Relaxed structures: Pm-3m KMgF3(100) on I4/mmm Rb2CaH4(001)

5 cells of KMgF3(100) on 4 of Rb2CaH4(001), with [02-1] along [010]; the film is strained by +1.0% and +1.0% in the plane and −0.3% along its normal. The learned potential PET-MAD placed the film on the substrate, for up to three pairs of terminations. DFT then relaxed up to 6 Å on each side of the interface, with the rest of the substrate held and the rest of the film rigid, and the same atoms of each slab alone.

The interface (12 Ca, 75 F, 48 H, 25 K, 25 Mg and 24 Rb atoms), relaxed in r2SCAN+rVV10:
209
Lattice="8.918 0 0 0 8.918 0 0 0 53.76" pbc="T T F"
H 0 4.451 7.284
H 4.459 4.451 7.284
H 0 8.91 7.284
H 4.459 8.91 7.284
Rb 2.23 2.224 7.381
Rb 6.689 2.224 7.381
Rb 2.23 6.684 7.381
Rb 6.689 6.684 7.381
H 2.227 0.002 9.594
Ca 4.458 0.001 9.577
H 6.686 0.002 9.594
Ca 8.917 0.001 9.577
H 0.004 2.231 9.597
H 4.463 2.231 9.597
H 2.227 4.461 9.594
Ca 4.458 4.46 9.577
H 6.686 4.461 9.594
Ca 8.917 4.46 9.577
H 0.004 6.69 9.597
H 4.463 6.69 9.597
Rb 2.229 2.229 11.75
Rb 6.689 2.229 11.75
Rb 2.229 6.689 11.75
Rb 6.689 6.689 11.75
H 0 0 11.874
H 4.459 0 11.874
H 0 4.459 11.874
H 4.459 4.459 11.874
H 2.229 2.229 14.627
H 6.689 2.229 14.627
H 2.229 6.689 14.627
H 6.689 6.689 14.627
Rb 0 0 14.75
Rb 4.459 0 14.75
Rb 0 4.459 14.75
Rb 4.459 4.459 14.75
H 2.229 0 16.928
H 6.689 0 16.928
H 0 2.229 16.928
Ca 2.229 2.229 16.928
H 4.459 2.229 16.928
Ca 6.689 2.229 16.928
H 2.229 4.459 16.928
H 6.689 4.459 16.928
H 0 6.689 16.928
Ca 2.229 6.689 16.928
H 4.459 6.689 16.928
Ca 6.689 6.689 16.928
Rb 0 0 19.107
Rb 4.459 0 19.107
Rb 0 4.459 19.107
Rb 4.459 4.459 19.107
H 2.229 2.229 19.23
H 6.689 2.229 19.23
H 2.229 6.689 19.23
H 6.689 6.689 19.23
H 0 0 21.983
H 4.459 0 21.983
H 0 4.459 21.983
H 4.459 4.459 21.983
Rb 2.229 2.229 22.106
Rb 6.689 2.229 22.106
Rb 2.229 6.689 22.106
Rb 6.689 6.689 22.106
H 8.683 2.318 24.014
H 6.813 8.742 24.001
H 4.535 2.135 24.171
H 2.132 4.346 24.218
Ca 4.367 4.323 24.214
H 6.574 4.545 24.243
H 0.147 6.776 24.222
Ca 4.662 8.864 24.209
Ca 8.801 4.515 24.257
H 4.277 6.613 24.302
Ca 0.046 0.157 24.378
H 2.355 8.834 24.465
Rb 2.026 6.112 26.302
Rb 5.926 6.459 26.476
H 5.696 0.214 26.58
Rb 6.947 2.733 26.62
H 4.274 4.095 26.59
H 8.332 5.255 26.633
H 0.523 1.546 26.677
Rb 3.205 1.464 26.693
Mg 6.049 0.214 28.669
Mg 0.674 1.954 28.682
F 5.138 2.067 28.678
F 2.491 2.981 28.728
Mg 4.29 3.908 28.676
F 6.144 4.716 28.652
Mg 8.02 5.544 28.699
F 3.445 5.718 28.702
F 7.028 7.344 28.716
F 4.259 8.255 28.669
F 1.709 0.225 28.789
F 7.777 1.133 28.809
F 8.748 3.729 28.817
F 0.857 6.507 28.783
Mg 2.554 7.43 29.025
F 6.01 0.211 30.685
K 3.427 1.213 30.73
F 0.756 1.968 30.706
K 6.973 2.914 30.688
F 4.317 3.876 30.678
K 1.629 4.637 30.717
F 7.921 5.596 30.697
K 5.282 6.474 30.716
K 8.714 8.282 30.698
F 2.583 7.387 30.861
F 1.635 0.243 32.728
Mg 6.086 0.244 32.688
F 7.866 1.132 32.677
Mg 0.742 2.014 32.689
F 5.204 2.04 32.673
F 2.535 2.922 32.678
Mg 4.32 3.826 32.691
F 8.777 3.801 32.687
F 6.109 4.706 32.682
F 3.433 5.593 32.726
Mg 7.897 5.591 32.691
F 0.752 6.481 32.713
F 6.994 7.378 32.678
F 4.319 8.278 32.744
Mg 2.536 7.38 32.766
F 6.1 0.244 34.68
K 3.425 1.136 34.68
F 0.75 2.028 34.68
K 6.992 2.919 34.68
F 4.317 3.811 34.68
K 1.641 4.703 34.68
F 7.884 5.595 34.68
K 5.208 6.487 34.68
F 2.533 7.378 34.68
K 8.776 8.27 34.68
F 1.641 0.244 36.649
Mg 6.1 0.244 36.649
F 7.884 1.136 36.649
Mg 0.75 2.028 36.649
F 5.208 2.028 36.649
F 2.533 2.919 36.649
Mg 4.317 3.811 36.649
F 8.776 3.811 36.649
F 6.1 4.703 36.649
F 3.425 5.595 36.649
Mg 7.884 5.595 36.649
F 0.75 6.487 36.649
Mg 2.533 7.378 36.649
F 6.992 7.378 36.649
F 4.317 8.27 36.649
F 6.1 0.244 38.617
K 3.425 1.136 38.617
F 0.75 2.028 38.617
K 6.992 2.919 38.617
F 4.317 3.811 38.617
K 1.641 4.703 38.617
F 7.884 5.595 38.617
K 5.208 6.487 38.617
F 2.533 7.378 38.617
K 8.776 8.27 38.617
F 1.641 0.244 40.586
Mg 6.1 0.244 40.586
F 7.884 1.136 40.586
Mg 0.75 2.028 40.586
F 5.208 2.028 40.586
F 2.533 2.919 40.586
Mg 4.317 3.811 40.586
F 8.776 3.811 40.586
F 6.1 4.703 40.586
F 3.425 5.595 40.586
Mg 7.884 5.595 40.586
F 0.75 6.487 40.586
Mg 2.533 7.378 40.586
F 6.992 7.378 40.586
F 4.317 8.27 40.586
K 3.424 1.133 42.548
K 6.991 2.917 42.548
K 1.64 4.7 42.548
K 5.207 6.484 42.548
K 8.774 8.268 42.548
F 6.099 0.244 42.562
F 0.748 2.028 42.562
F 4.316 3.812 42.562
F 7.883 5.595 42.562
F 2.532 7.379 42.562
F 1.641 0.244 44.528
Mg 6.098 0.244 44.545
F 7.883 1.135 44.528
Mg 0.747 2.027 44.545
F 5.208 2.028 44.528
F 2.533 2.918 44.528
Mg 4.314 3.811 44.545
F 8.776 3.812 44.528
F 6.1 4.702 44.528
F 3.425 5.595 44.528
Mg 7.881 5.595 44.545
F 0.749 6.486 44.528
Mg 2.531 7.378 44.545
F 6.992 7.379 44.528
F 4.316 8.269 44.528
K 3.426 1.136 46.426
K 6.993 2.92 46.426
K 1.643 4.703 46.426
K 5.21 6.487 46.426
K 8.777 8.27 46.426
F 6.097 0.245 46.514
F 0.746 2.028 46.514
F 4.314 3.812 46.514
F 7.881 5.596 46.514
F 2.53 7.379 46.514

The strained slab of Pm-3m KMgF3(100) alone (75 F, 25 K and 25 Mg atoms), relaxed in r2SCAN+rVV10:
125
Lattice="8.918 0 0 0 8.918 0 0 0 32" pbc="T T F"
F 1.652 0.254 7.092
F 7.896 1.147 7.093
F 5.219 2.038 7.093
F 2.546 2.93 7.095
F 8.788 3.823 7.093
F 6.114 4.714 7.095
F 3.437 5.606 7.089
F 0.763 6.498 7.095
F 7.003 7.387 7.093
F 4.329 8.28 7.093
Mg 6.113 0.255 7.204
Mg 0.762 2.039 7.204
Mg 4.329 3.822 7.203
Mg 7.897 5.606 7.204
Mg 2.546 7.389 7.203
F 6.112 0.255 9.136
K 3.441 1.147 9.074
F 0.761 2.039 9.135
K 7.006 2.931 9.075
F 4.328 3.823 9.135
K 1.661 4.712 9.079
F 7.893 5.606 9.135
K 5.223 6.497 9.072
F 2.549 7.389 9.134
K 8.794 8.279 9.075
F 1.654 0.255 11.098
Mg 6.114 0.255 11.108
F 7.897 1.147 11.099
Mg 0.762 2.039 11.107
F 5.221 2.039 11.097
F 2.546 2.932 11.098
Mg 4.33 3.823 11.108
F 8.788 3.823 11.099
F 6.113 4.713 11.1
F 3.438 5.607 11.1
Mg 7.897 5.606 11.108
F 0.764 6.497 11.099
Mg 2.547 7.39 11.108
F 7.005 7.389 11.101
F 4.329 8.282 11.099
F 6.115 0.256 13.077
K 3.439 1.147 13.077
F 0.764 2.039 13.077
K 7.007 2.931 13.077
F 4.331 3.823 13.077
K 1.656 4.715 13.077
F 7.898 5.606 13.077
K 5.223 6.498 13.077
F 2.548 7.39 13.077
K 8.79 8.282 13.077
F 1.656 0.256 15.046
Mg 6.115 0.256 15.046
F 7.898 1.147 15.046
Mg 0.764 2.039 15.046
F 5.223 2.039 15.046
F 2.548 2.931 15.046
Mg 4.331 3.823 15.046
F 8.79 3.823 15.046
F 6.115 4.715 15.046
F 3.439 5.606 15.046
Mg 7.898 5.606 15.046
F 0.764 6.498 15.046
Mg 2.548 7.39 15.046
F 7.007 7.39 15.046
F 4.331 8.282 15.046
F 6.115 0.256 17.015
K 3.439 1.147 17.015
F 0.764 2.039 17.015
K 7.007 2.931 17.015
F 4.331 3.823 17.015
K 1.656 4.715 17.015
F 7.898 5.606 17.015
K 5.223 6.498 17.015
F 2.548 7.39 17.015
K 8.79 8.282 17.015
F 1.656 0.256 18.984
Mg 6.115 0.256 18.984
F 7.898 1.147 18.984
Mg 0.764 2.039 18.984
F 5.223 2.039 18.984
F 2.548 2.931 18.984
Mg 4.331 3.823 18.984
F 8.79 3.823 18.984
F 6.115 4.715 18.984
F 3.439 5.606 18.984
Mg 7.898 5.606 18.984
F 0.764 6.498 18.984
Mg 2.548 7.39 18.984
F 7.007 7.39 18.984
F 4.331 8.282 18.984
K 3.438 1.145 20.945
K 7.005 2.928 20.945
K 1.654 4.712 20.945
K 5.222 6.496 20.945
K 8.789 8.279 20.945
F 6.114 0.256 20.959
F 0.763 2.039 20.959
F 4.33 3.823 20.959
F 7.897 5.607 20.959
F 2.546 7.39 20.959
F 1.656 0.256 22.925
Mg 6.112 0.255 22.943
F 7.898 1.146 22.925
Mg 0.762 2.039 22.943
F 5.223 2.039 22.925
F 2.547 2.93 22.925
Mg 4.329 3.822 22.943
F 8.79 3.823 22.925
F 6.114 4.714 22.925
F 3.439 5.607 22.925
Mg 7.896 5.606 22.943
F 0.763 6.497 22.925
Mg 2.545 7.39 22.943
F 7.007 7.39 22.925
F 4.331 8.281 22.925
K 3.441 1.147 24.824
K 7.008 2.931 24.824
K 1.657 4.715 24.824
K 5.224 6.498 24.824
K 8.791 8.282 24.824
F 6.112 0.256 24.911
F 0.761 2.04 24.911
F 4.328 3.823 24.911
F 7.895 5.607 24.911
F 2.544 7.391 24.911

The interface (12 Ca, 75 F, 48 H, 25 K, 25 Mg and 24 Rb atoms), relaxed in r2SCAN+rVV10:
209
Lattice="8.918 0 0 0 8.918 0 0 0 53.76" pbc="T T F"
H 0 4.451 6.993
H 4.459 4.451 6.993
H 0 8.91 6.993
H 4.459 8.91 6.993
Rb 2.23 2.224 7.09
Rb 6.689 2.224 7.09
Rb 2.23 6.684 7.09
Rb 6.689 6.684 7.09
H 2.227 0.002 9.303
Ca 4.458 0.001 9.286
H 6.686 0.002 9.303
Ca 8.917 0.001 9.286
H 0.004 2.231 9.306
H 4.463 2.231 9.306
H 2.227 4.461 9.303
Ca 4.458 4.46 9.286
H 6.686 4.461 9.303
Ca 8.917 4.46 9.286
H 0.004 6.69 9.306
H 4.463 6.69 9.306
Rb 2.229 2.229 11.46
Rb 6.689 2.229 11.46
Rb 2.229 6.689 11.46
Rb 6.689 6.689 11.46
H 0 0 11.583
H 4.459 0 11.583
H 0 4.459 11.583
H 4.459 4.459 11.583
H 2.229 2.229 14.336
H 6.689 2.229 14.336
H 2.229 6.689 14.336
H 6.689 6.689 14.336
Rb 0 0 14.459
Rb 4.459 0 14.459
Rb 0 4.459 14.459
Rb 4.459 4.459 14.459
H 2.229 0 16.638
H 6.689 0 16.638
H 0 2.229 16.638
Ca 2.229 2.229 16.638
H 4.459 2.229 16.638
Ca 6.689 2.229 16.638
H 2.229 4.459 16.638
H 6.689 4.459 16.638
H 0 6.689 16.638
Ca 2.229 6.689 16.638
H 4.459 6.689 16.638
Ca 6.689 6.689 16.638
Rb 0 0 18.816
Rb 4.459 0 18.816
Rb 0 4.459 18.816
Rb 4.459 4.459 18.816
H 2.229 2.229 18.939
H 6.689 2.229 18.939
H 2.229 6.689 18.939
H 6.689 6.689 18.939
H 0 0 21.692
H 4.459 0 21.692
H 0 4.459 21.692
H 4.459 4.459 21.692
Rb 2.229 2.229 21.816
Rb 6.689 2.229 21.816
Rb 2.229 6.689 21.816
Rb 6.689 6.689 21.816
H 6.684 0.044 23.979
Ca 8.907 0 23.981
H 0.03 2.235 24.02
H 4.425 2.236 23.985
H 6.704 4.43 23.997
Ca 0.009 4.463 23.966
H 2.237 4.486 24.014
Ca 4.473 4.461 23.981
H 4.499 6.678 23.952
H 8.892 6.687 23.992
H 2.208 8.89 23.957
Ca 4.444 8.912 23.988
Rb 6.902 2.139 26.169
Rb 2.353 2.463 26.169
Rb 6.601 6.505 26.166
Rb 2.021 6.808 26.172
H 4.352 8.847 26.227
H 4.522 4.439 26.298
H 0.019 4.473 26.266
H 8.845 8.877 26.298
F 8.03 1.939 28.96
F 2.732 3.54 28.963
K 0.114 4.551 29.007
F 6.409 5.578 28.957
F 1.146 7.183 28.96
F 4.62 0.139 29.076
K 1.92 0.883 29.106
K 5.363 2.818 29.093
K 3.803 6.358 29.074
K 7.298 8.239 29.066
F 0.134 0.106 30.922
Mg 8.133 1.911 30.936
Mg 2.777 3.656 30.936
F 4.581 4.574 30.921
Mg 6.389 5.482 30.934
Mg 1.042 7.217 30.935
Mg 4.598 0.113 30.993
F 6.375 1.014 31.027
F 3.683 1.891 31.021
F 0.996 2.767 30.967
F 7.245 3.697 30.96
F 1.923 5.437 30.962
F 8.175 6.363 30.956
F 5.494 7.248 31.011
F 2.814 8.12 31.006
K 1.903 0.998 32.948
F 8.163 1.896 32.932
K 5.478 2.795 32.948
F 2.8 3.683 32.931
K 0.127 4.566 32.938
F 6.373 5.454 32.929
K 3.698 6.342 32.946
F 1.016 7.24 32.929
K 7.274 8.136 32.946
F 4.587 0.107 32.956
F 0.129 0.109 34.911
Mg 4.588 0.109 34.911
F 6.371 1 34.911
F 3.696 1.892 34.911
Mg 8.155 1.892 34.911
F 1.02 2.784 34.911
Mg 2.804 3.676 34.911
F 7.263 3.676 34.911
F 4.588 4.568 34.911
F 1.912 5.459 34.911
Mg 6.371 5.459 34.911
F 8.155 6.351 34.911
Mg 1.02 7.243 34.911
F 5.48 7.243 34.911
F 2.804 8.135 34.911
F 4.588 0.109 36.88
K 1.912 1 36.88
F 8.155 1.892 36.88
K 5.48 2.784 36.88
F 2.804 3.676 36.88
K 0.129 4.568 36.88
F 6.371 5.459 36.88
K 3.696 6.351 36.88
F 1.02 7.243 36.88
K 7.263 8.135 36.88
F 0.129 0.109 38.849
Mg 4.588 0.109 38.849
F 6.371 1 38.849
F 3.696 1.892 38.849
Mg 8.155 1.892 38.849
F 1.02 2.784 38.849
Mg 2.804 3.676 38.849
F 7.263 3.676 38.849
F 4.588 4.568 38.849
F 1.912 5.459 38.849
Mg 6.371 5.459 38.849
F 8.155 6.351 38.849
Mg 1.02 7.243 38.849
F 5.48 7.243 38.849
F 2.804 8.135 38.849
F 4.588 0.109 40.817
K 1.912 1 40.817
F 8.155 1.892 40.817
K 5.48 2.784 40.817
F 2.804 3.676 40.817
K 0.129 4.568 40.817
F 6.371 5.459 40.817
K 3.696 6.351 40.817
F 1.02 7.243 40.817
K 7.263 8.135 40.817
F 0.125 0.106 42.796
Mg 4.589 0.109 42.787
F 6.37 1 42.795
F 3.692 1.89 42.796
Mg 8.156 1.892 42.787
F 1.019 2.784 42.795
Mg 2.805 3.676 42.787
F 7.26 3.674 42.796
F 4.586 4.568 42.795
F 1.909 5.457 42.796
Mg 6.372 5.46 42.787
F 8.153 6.351 42.795
Mg 1.022 7.243 42.787
F 5.476 7.241 42.796
F 2.803 8.135 42.795
F 4.587 0.109 44.758
K 1.911 0.999 44.814
F 8.154 1.892 44.758
K 5.478 2.783 44.814
F 2.803 3.676 44.758
K 0.127 4.566 44.814
F 6.371 5.46 44.758
K 3.694 6.35 44.814
F 1.02 7.243 44.758
K 7.261 8.134 44.814
Mg 4.585 0.109 46.689
Mg 8.152 1.892 46.689
Mg 2.801 3.676 46.689
Mg 6.368 5.46 46.689
Mg 1.018 7.243 46.689
F 0.122 0.106 46.797
F 6.369 1.001 46.795
F 3.689 1.89 46.797
F 1.018 2.785 46.795
F 7.256 3.674 46.797
F 4.585 4.568 46.795
F 1.905 5.457 46.797
F 8.152 6.352 46.795
F 5.473 7.241 46.797
F 2.802 8.136 46.795

The strained slab of Pm-3m KMgF3(100) alone (75 F, 25 K and 25 Mg atoms), relaxed in r2SCAN+rVV10:
125
Lattice="8.918 0 0 0 8.918 0 0 0 32" pbc="T T F"
F 4.584 0.104 7.095
F 8.152 1.888 7.095
F 2.801 3.671 7.095
F 6.368 5.455 7.095
F 1.017 7.238 7.095
K 1.911 0.995 7.182
K 5.478 2.779 7.182
K 0.127 4.563 7.182
K 3.695 6.346 7.182
K 7.262 8.13 7.182
F 0.126 0.104 9.082
Mg 4.585 0.104 9.057
F 6.369 0.995 9.082
F 3.693 1.887 9.082
Mg 8.152 1.887 9.057
F 1.018 2.779 9.082
Mg 2.801 3.671 9.057
F 7.26 3.671 9.082
F 4.585 4.562 9.082
F 1.909 5.454 9.082
Mg 6.369 5.455 9.057
F 8.152 6.346 9.082
Mg 1.018 7.238 9.057
F 5.477 7.238 9.082
F 2.802 8.13 9.082
F 4.585 0.104 11.045
F 8.152 1.887 11.045
F 2.802 3.671 11.045
F 6.369 5.455 11.045
F 1.018 7.238 11.045
K 1.911 0.996 11.058
K 5.478 2.779 11.058
K 0.128 4.563 11.058
K 3.695 6.346 11.058
K 7.262 8.13 11.058
F 0.127 0.104 13.021
Mg 4.586 0.104 13.021
F 6.37 0.996 13.021
F 3.694 1.887 13.021
Mg 8.153 1.887 13.021
F 1.019 2.779 13.021
Mg 2.802 3.671 13.021
F 7.261 3.671 13.021
F 4.586 4.563 13.021
F 1.91 5.455 13.021
Mg 6.37 5.455 13.021
F 8.153 6.346 13.021
Mg 1.019 7.238 13.021
F 5.478 7.238 13.021
F 2.802 8.13 13.021
F 4.586 0.104 14.99
K 1.91 0.996 14.99
F 8.153 1.887 14.99
K 5.478 2.779 14.99
F 2.802 3.671 14.99
K 0.127 4.563 14.99
F 6.37 5.455 14.99
K 3.694 6.346 14.99
F 1.019 7.238 14.99
K 7.261 8.13 14.99
F 0.127 0.104 16.959
Mg 4.586 0.104 16.959
F 6.37 0.996 16.959
F 3.694 1.887 16.959
Mg 8.153 1.887 16.959
F 1.019 2.779 16.959
Mg 2.802 3.671 16.959
F 7.261 3.671 16.959
F 4.586 4.563 16.959
F 1.91 5.455 16.959
Mg 6.37 5.455 16.959
F 8.153 6.346 16.959
Mg 1.019 7.238 16.959
F 5.478 7.238 16.959
F 2.802 8.13 16.959
F 4.586 0.104 18.928
K 1.91 0.996 18.928
F 8.153 1.887 18.928
K 5.478 2.779 18.928
F 2.802 3.671 18.928
K 0.127 4.563 18.928
F 6.37 5.455 18.928
K 3.694 6.346 18.928
F 1.019 7.238 18.928
K 7.261 8.13 18.928
F 0.123 0.102 20.906
Mg 4.587 0.104 20.898
F 6.368 0.996 20.906
F 3.69 1.885 20.906
Mg 8.154 1.888 20.898
F 1.017 2.779 20.906
Mg 2.803 3.671 20.898
F 7.258 3.669 20.906
F 4.584 4.563 20.906
F 1.907 5.453 20.906
Mg 6.371 5.455 20.898
F 8.152 6.346 20.906
Mg 1.02 7.239 20.898
F 5.474 7.236 20.906
F 2.801 8.13 20.906
F 4.585 0.104 22.868
K 1.909 0.995 22.925
F 8.152 1.888 22.868
K 5.476 2.778 22.925
F 2.802 3.671 22.868
K 0.125 4.562 22.925
F 6.369 5.455 22.868
K 3.692 6.345 22.925
F 1.018 7.238 22.868
K 7.26 8.129 22.925
Mg 4.583 0.104 24.8
Mg 8.15 1.888 24.8
Mg 2.799 3.671 24.8
Mg 6.366 5.455 24.8
Mg 1.016 7.238 24.8
F 0.12 0.102 24.907
F 6.367 0.996 24.905
F 3.687 1.885 24.907
F 1.016 2.78 24.905
F 7.254 3.669 24.907
F 4.583 4.564 24.905
F 1.904 5.452 24.907
F 8.15 6.347 24.905
F 5.471 7.236 24.907
F 2.8 8.131 24.905
